Relaxed structures from a DFT study of SiI3CH3 adsorbed on Si-terminated C49-TiSi2(021) (axes a < c < b)

They can include metastable forms and reference structures, such as a clean host or a free molecule. Learned potentials proposed many of the starting structures, and made any amorphous part.

A slab (CH3I3Si61Ti30), relaxed in rev-vdW-DF2 with the first 50 atoms held:
98
Lattice="11.7086 0 0 -1.6479 11.592 0 0 0 27.5" pbc="T T F"
Si 1.822 2.099 6
Si 10.859 4.418 6
Si 8.188 6.736 6
Si 5.517 9.055 6
Si 2.845 11.373 6
Si 8.806 2.053 6.371
Si 6.135 4.371 6.371
Si 3.464 6.689 6.371
Si 0.793 9.008 6.371
Si 9.83 11.326 6.371
Ti 7.108 0.096 7.026
Ti 4.437 2.414 7.026
Ti 1.766 4.732 7.026
Ti -0.906 7.051 7.026
Ti 8.132 9.369 7.026
Ti 11.299 2.226 7.299
Ti 8.627 4.544 7.299
Ti 5.956 6.863 7.299
Ti 3.285 9.181 7.299
Ti 0.614 11.499 7.299
Si 9.6 0.269 7.954
Si 6.929 2.587 7.954
Si 4.258 4.906 7.954
Si 1.586 7.224 7.954
Si -1.085 9.543 7.954
Si 4.876 0.222 8.325
Si 2.205 2.541 8.325
Si -0.466 4.859 8.325
Si 8.571 7.177 8.325
Si 5.9 9.496 8.325
Si 0.732 0.844 9.162
Si 9.77 3.162 9.162
Si 7.098 5.481 9.162
Si 4.427 7.799 9.162
Si 1.756 10.117 9.162
Si 7.717 0.797 9.533
Si 5.045 3.115 9.533
Si 2.374 5.434 9.533
Si -0.297 7.752 9.533
Si 8.74 10.07 9.533
Ti 3.347 1.158 10.188
Ti 0.676 3.477 10.188
Ti 9.713 5.795 10.188
Ti 7.042 8.114 10.188
Ti 4.371 10.432 10.188
Ti 10.209 0.97 10.46
Ti 7.538 3.289 10.46
Ti 4.866 5.607 10.46
Ti 2.195 7.926 10.46
Ti -0.476 10.244 10.46
Si 5.841 1.337 11.135
Si 3.173 3.655 11.136
Si 0.5 5.976 11.135
Si 9.54 8.291 11.136
Si 6.869 10.61 11.133
Si 1.148 1.323 11.515
Si 10.187 3.643 11.517
Si 7.514 5.96 11.517
Si 4.845 8.279 11.516
Si 2.173 10.597 11.516
Si 8.717 1.948 12.328
Si 6.043 4.265 12.327
Si 3.373 6.585 12.327
Si 0.699 8.903 12.321
Si 9.739 11.221 12.328
Si 3.921 1.823 12.827
Si 1.252 4.149 12.805
Si 10.29 6.461 12.815
Si 7.62 8.78 12.811
Si 4.958 11.096 12.8
Ti 11.253 2.172 13.34
Ti 8.579 4.489 13.339
Ti 5.907 6.809 13.341
Ti 3.239 9.13 13.336
Ti 0.565 11.438 13.334
Ti 6.462 2.045 13.609
Ti 3.788 4.366 13.616
Ti 1.118 6.689 13.612
Ti 10.155 9.004 13.618
Ti 7.487 11.321 13.611
Si 4.808 0.112 14.349
Si 2.103 2.46 14.362
Si -0.546 4.765 14.368
Si 8.486 7.082 14.367
Si 5.822 9.4 14.366
Si 8.887 2.145 14.644
Si 6.213 4.458 14.643
Si 3.543 6.781 14.645
Si 0.869 9.098 14.642
Si 9.912 11.419 14.645
H 6.845 0.159 16.86
I 3.493 1.395 17.722
I 2.844 9.096 17.768
C 6.837 0.175 17.961
H 7.12 1.179 18.311
H 5.912 11.03 18.339
Si 3.483 11.351 18.582
I 3.445 11.348 21.04

A slab (CH3I3Si61Ti30), relaxed in rev-vdW-DF2 with the first 50 atoms held:
98
Lattice="11.7086 0 0 -1.6479 11.592 0 0 0 27.5" pbc="T T F"
Si 1.822 2.099 6
Si 10.859 4.418 6
Si 8.188 6.736 6
Si 5.517 9.055 6
Si 2.845 11.373 6
Si 8.806 2.053 6.371
Si 6.135 4.371 6.371
Si 3.464 6.689 6.371
Si 0.793 9.008 6.371
Si 9.83 11.326 6.371
Ti 7.108 0.096 7.026
Ti 4.437 2.414 7.026
Ti 1.766 4.732 7.026
Ti -0.906 7.051 7.026
Ti 8.132 9.369 7.026
Ti 11.299 2.226 7.299
Ti 8.627 4.544 7.299
Ti 5.956 6.863 7.299
Ti 3.285 9.181 7.299
Ti 0.614 11.499 7.299
Si 9.6 0.269 7.954
Si 6.929 2.587 7.954
Si 4.258 4.906 7.954
Si 1.586 7.224 7.954
Si -1.085 9.543 7.954
Si 4.876 0.222 8.325
Si 2.205 2.541 8.325
Si -0.466 4.859 8.325
Si 8.571 7.177 8.325
Si 5.9 9.496 8.325
Si 0.732 0.844 9.162
Si 9.77 3.162 9.162
Si 7.098 5.481 9.162
Si 4.427 7.799 9.162
Si 1.756 10.117 9.162
Si 7.717 0.797 9.533
Si 5.045 3.115 9.533
Si 2.374 5.434 9.533
Si -0.297 7.752 9.533
Si 8.74 10.07 9.533
Ti 3.347 1.158 10.188
Ti 0.676 3.477 10.188
Ti 9.713 5.795 10.188
Ti 7.042 8.114 10.188
Ti 4.371 10.432 10.188
Ti 10.209 0.97 10.46
Ti 7.538 3.289 10.46
Ti 4.866 5.607 10.46
Ti 2.195 7.926 10.46
Ti -0.476 10.244 10.46
Si 5.846 1.336 11.134
Si 3.173 3.655 11.134
Si 0.501 5.974 11.137
Si 9.539 8.292 11.134
Si 6.866 10.613 11.134
Si 1.15 1.325 11.516
Si 10.186 3.643 11.516
Si 7.515 5.962 11.516
Si 4.842 8.278 11.517
Si 2.171 10.596 11.517
Si 8.715 1.947 12.325
Si 6.045 4.267 12.328
Si 3.371 6.584 12.329
Si 0.702 8.901 12.329
Si 9.74 11.223 12.328
Si 3.93 1.825 12.803
Si 1.256 4.141 12.814
Si 10.288 6.463 12.815
Si 7.619 8.785 12.803
Si 4.947 11.096 12.815
Ti 11.248 2.171 13.335
Ti 8.579 4.487 13.335
Ti 5.913 6.807 13.341
Ti 3.235 9.124 13.343
Ti 0.564 11.449 13.341
Ti 6.461 2.047 13.613
Ti 3.789 4.365 13.613
Ti 1.116 6.683 13.62
Ti 10.154 9.003 13.613
Ti 7.483 11.322 13.613
Si -0.556 4.755 14.346
Si 4.791 0.131 14.367
Si 2.14 2.439 14.362
Si 8.479 7.1 14.361
Si 5.82 9.399 14.367
Si 8.884 2.142 14.643
Si 6.214 4.461 14.646
Si 3.55 6.779 14.644
Si 0.869 9.105 14.644
Si 9.907 11.417 14.646
I 0.083 2.423 17.777
I 8.776 5.064 17.774
I 0.876 6.373 17.943
Si 11.032 4.599 18.658
C 10.976 4.534 20.521
H 10.287 3.74 20.842
H 0.273 4.323 20.912
H 10.628 5.5 20.913

A slab (CH3I3Si61Ti30), relaxed in rev-vdW-DF2 with the first 50 atoms held:
98
Lattice="11.7086 0 0 -1.6479 11.592 0 0 0 27.5" pbc="T T F"
Si 1.822 2.099 6
Si 10.859 4.418 6
Si 8.188 6.736 6
Si 5.517 9.055 6
Si 2.845 11.373 6
Si 8.806 2.053 6.371
Si 6.135 4.371 6.371
Si 3.464 6.689 6.371
Si 0.793 9.008 6.371
Si 9.83 11.326 6.371
Ti 7.108 0.096 7.026
Ti 4.437 2.414 7.026
Ti 1.766 4.732 7.026
Ti -0.906 7.051 7.026
Ti 8.132 9.369 7.026
Ti 11.299 2.226 7.299
Ti 8.627 4.544 7.299
Ti 5.956 6.863 7.299
Ti 3.285 9.181 7.299
Ti 0.614 11.499 7.299
Si 9.6 0.269 7.954
Si 6.929 2.587 7.954
Si 4.258 4.906 7.954
Si 1.586 7.224 7.954
Si -1.085 9.543 7.954
Si 4.876 0.222 8.325
Si 2.205 2.541 8.325
Si -0.466 4.859 8.325
Si 8.571 7.177 8.325
Si 5.9 9.496 8.325
Si 0.732 0.844 9.162
Si 9.77 3.162 9.162
Si 7.098 5.481 9.162
Si 4.427 7.799 9.162
Si 1.756 10.117 9.162
Si 7.717 0.797 9.533
Si 5.045 3.115 9.533
Si 2.374 5.434 9.533
Si -0.297 7.752 9.533
Si 8.74 10.07 9.533
Ti 3.347 1.158 10.188
Ti 0.676 3.477 10.188
Ti 9.713 5.795 10.188
Ti 7.042 8.114 10.188
Ti 4.371 10.432 10.188
Ti 10.209 0.97 10.46
Ti 7.538 3.289 10.46
Ti 4.866 5.607 10.46
Ti 2.195 7.926 10.46
Ti -0.476 10.244 10.46
Si 5.845 1.339 11.135
Si 0.5 5.975 11.135
Si 9.537 8.291 11.135
Si 6.867 10.608 11.136
Si 3.176 3.659 11.164
Si 1.136 1.309 11.507
Si 10.184 3.64 11.506
Si 7.503 5.953 11.511
Si 4.837 8.266 11.51
Si 2.171 10.595 11.506
Si 8.714 1.944 12.323
Si 6.021 4.257 12.319
Si 3.366 6.56 12.325
Si 0.699 8.9 12.322
Si 9.729 11.209 12.322
Si 3.941 1.821 12.836
Si 1.248 4.158 12.836
Si 10.287 6.463 12.811
Si 7.616 8.773 12.812
Si 4.951 11.095 12.814
Ti 11.235 2.17 13.325
Ti 8.585 4.487 13.315
Ti 5.903 6.799 13.341
Ti 3.234 9.134 13.318
Ti 0.568 11.428 13.325
Ti 6.471 2.054 13.618
Ti 1.115 6.695 13.614
Ti 10.152 8.997 13.613
Ti 7.481 11.319 13.613
Ti 3.795 4.366 13.734
Si 2.02 2.327 14.264
Si 4.811 0.119 14.379
Si -0.567 4.779 14.378
Si 8.482 7.072 14.372
Si 5.816 9.395 14.37
Si 8.892 2.148 14.64
Si 6.277 4.473 14.631
Si 3.546 6.843 14.621
Si 0.871 9.105 14.639
Si 9.903 11.408 14.638
I 3.279 3.747 16.682
H 4.473 7.444 17.289
I 7.004 4.985 17.907
C 4.123 7.029 18.248
H 3.033 7.152 18.321
Si 4.571 5.218 18.366
H 4.607 7.578 19.07
I 4.052 4.373 20.621

A slab (CH3I3Si61Ti30), relaxed in rev-vdW-DF2 with the first 50 atoms held:
98
Lattice="11.7086 0 0 -1.6479 11.592 0 0 0 27.5" pbc="T T F"
Si 1.822 2.099 6
Si 10.859 4.418 6
Si 8.188 6.736 6
Si 5.517 9.055 6
Si 2.845 11.373 6
Si 8.806 2.053 6.371
Si 6.135 4.371 6.371
Si 3.464 6.689 6.371
Si 0.793 9.008 6.371
Si 9.83 11.326 6.371
Ti 7.108 0.096 7.026
Ti 4.437 2.414 7.026
Ti 1.766 4.732 7.026
Ti -0.906 7.051 7.026
Ti 8.132 9.369 7.026
Ti 11.299 2.226 7.299
Ti 8.627 4.544 7.299
Ti 5.956 6.863 7.299
Ti 3.285 9.181 7.299
Ti 0.614 11.499 7.299
Si 9.6 0.269 7.954
Si 6.929 2.587 7.954
Si 4.258 4.906 7.954
Si 1.586 7.224 7.954
Si -1.085 9.543 7.954
Si 4.876 0.222 8.325
Si 2.205 2.541 8.325
Si -0.466 4.859 8.325
Si 8.571 7.177 8.325
Si 5.9 9.496 8.325
Si 0.732 0.844 9.162
Si 9.77 3.162 9.162
Si 7.098 5.481 9.162
Si 4.427 7.799 9.162
Si 1.756 10.117 9.162
Si 7.717 0.797 9.533
Si 5.045 3.115 9.533
Si 2.374 5.434 9.533
Si -0.297 7.752 9.533
Si 8.74 10.07 9.533
Ti 3.347 1.158 10.188
Ti 0.676 3.477 10.188
Ti 9.713 5.795 10.188
Ti 7.042 8.114 10.188
Ti 4.371 10.432 10.188
Ti 10.209 0.97 10.46
Ti 7.538 3.289 10.46
Ti 4.866 5.607 10.46
Ti 2.195 7.926 10.46
Ti -0.476 10.244 10.46
Si 5.842 1.339 11.135
Si 3.175 3.654 11.134
Si 0.501 5.974 11.134
Si 9.538 8.292 11.137
Si 6.867 10.611 11.134
Si 1.148 1.323 11.517
Si 10.187 3.643 11.516
Si 7.515 5.961 11.516
Si 4.845 8.28 11.516
Si 2.171 10.597 11.517
Si 8.716 1.949 12.328
Si 6.044 4.266 12.324
Si 3.374 6.586 12.328
Si 0.7 8.903 12.328
Si 9.739 11.22 12.328
Si 3.924 1.823 12.815
Si 1.259 4.143 12.803
Si 10.293 6.459 12.815
Si 7.617 8.781 12.815
Si 4.948 11.103 12.803
Ti 11.25 2.175 13.341
Ti 8.577 4.489 13.335
Ti 5.909 6.805 13.335
Ti 3.242 9.126 13.341
Ti 0.564 11.443 13.342
Ti 6.46 2.048 13.613
Ti 3.79 4.366 13.613
Ti 1.118 6.684 13.613
Ti 10.154 9.001 13.619
Ti 7.484 11.322 13.613
Si 8.482 7.074 14.348
Si 4.798 0.125 14.367
Si 2.119 2.449 14.367
Si -0.531 4.758 14.362
Si 5.809 9.417 14.362
Si 8.884 2.143 14.646
Si 6.212 4.46 14.643
Si 3.542 6.779 14.646
Si 0.878 9.098 14.644
Si 9.907 11.424 14.644
I 9.13 4.742 17.784
I 6.089 7.355 17.771
I 9.886 8.698 17.953
Si 8.347 6.91 18.661
C 8.28 6.843 20.524
H 7.593 6.046 20.84
H 9.284 6.638 20.922
H 7.925 7.807 20.915

A slab (CH3I3Si61Ti30), relaxed in rev-vdW-DF2 with the first 50 atoms held:
98
Lattice="11.7086 0 0 -1.6479 11.592 0 0 0 27.5" pbc="T T F"
Si 1.822 2.099 6
Si 10.859 4.418 6
Si 8.188 6.736 6
Si 5.517 9.055 6
Si 2.845 11.373 6
Si 8.806 2.053 6.371
Si 6.135 4.371 6.371
Si 3.464 6.689 6.371
Si 0.793 9.008 6.371
Si 9.83 11.326 6.371
Ti 7.108 0.096 7.026
Ti 4.437 2.414 7.026
Ti 1.766 4.732 7.026
Ti -0.906 7.051 7.026
Ti 8.132 9.369 7.026
Ti 11.299 2.226 7.299
Ti 8.627 4.544 7.299
Ti 5.956 6.863 7.299
Ti 3.285 9.181 7.299
Ti 0.614 11.499 7.299
Si 9.6 0.269 7.954
Si 6.929 2.587 7.954
Si 4.258 4.906 7.954
Si 1.586 7.224 7.954
Si -1.085 9.543 7.954
Si 4.876 0.222 8.325
Si 2.205 2.541 8.325
Si -0.466 4.859 8.325
Si 8.571 7.177 8.325
Si 5.9 9.496 8.325
Si 0.732 0.844 9.162
Si 9.77 3.162 9.162
Si 7.098 5.481 9.162
Si 4.427 7.799 9.162
Si 1.756 10.117 9.162
Si 7.717 0.797 9.533
Si 5.045 3.115 9.533
Si 2.374 5.434 9.533
Si -0.297 7.752 9.533
Si 8.74 10.07 9.533
Ti 3.347 1.158 10.188
Ti 0.676 3.477 10.188
Ti 9.713 5.795 10.188
Ti 7.042 8.114 10.188
Ti 4.371 10.432 10.188
Ti 10.209 0.97 10.46
Ti 7.538 3.289 10.46
Ti 4.866 5.607 10.46
Ti 2.195 7.926 10.46
Ti -0.476 10.244 10.46
Si 5.846 1.336 11.133
Si 3.17 3.656 11.135
Si 0.501 5.974 11.136
Si 9.538 8.295 11.135
Si 6.869 10.61 11.136
Si 1.149 1.323 11.515
Si 10.185 3.641 11.515
Si 7.516 5.962 11.517
Si 4.842 8.278 11.517
Si 2.173 10.597 11.516
Si 8.716 1.947 12.328
Si 6.046 4.266 12.328
Si 3.372 6.584 12.327
Si 0.702 8.904 12.327
Si 9.736 11.221 12.321
Si 3.934 1.822 12.8
Si 1.249 4.141 12.828
Si 10.289 6.468 12.804
Si 7.619 8.779 12.815
Si 4.949 11.098 12.812
Ti 11.25 2.164 13.333
Ti 8.582 4.49 13.34
Ti 5.908 6.807 13.339
Ti 3.235 9.127 13.341
Ti 0.567 11.448 13.336
Ti 6.463 2.047 13.611
Ti 3.791 4.364 13.609
Ti 1.117 6.685 13.615
Ti 10.155 9.007 13.612
Ti 7.484 11.322 13.618
Si 2.137 2.43 14.349
Si 4.798 0.127 14.367
Si -0.569 4.779 14.361
Si 8.491 7.083 14.368
Si 5.815 9.401 14.367
Si 8.888 2.145 14.645
Si 6.216 4.463 14.645
Si 3.542 6.776 14.643
Si 0.871 9.099 14.645
Si 9.906 11.416 14.642
H 4.137 2.482 16.875
I 0.771 3.686 17.718
I 0.153 11.397 17.773
C 4.123 2.496 17.976
H 4.396 3.502 18.328
H 4.851 1.765 18.357
Si 2.418 2.064 18.589
I 2.367 2.064 21.046
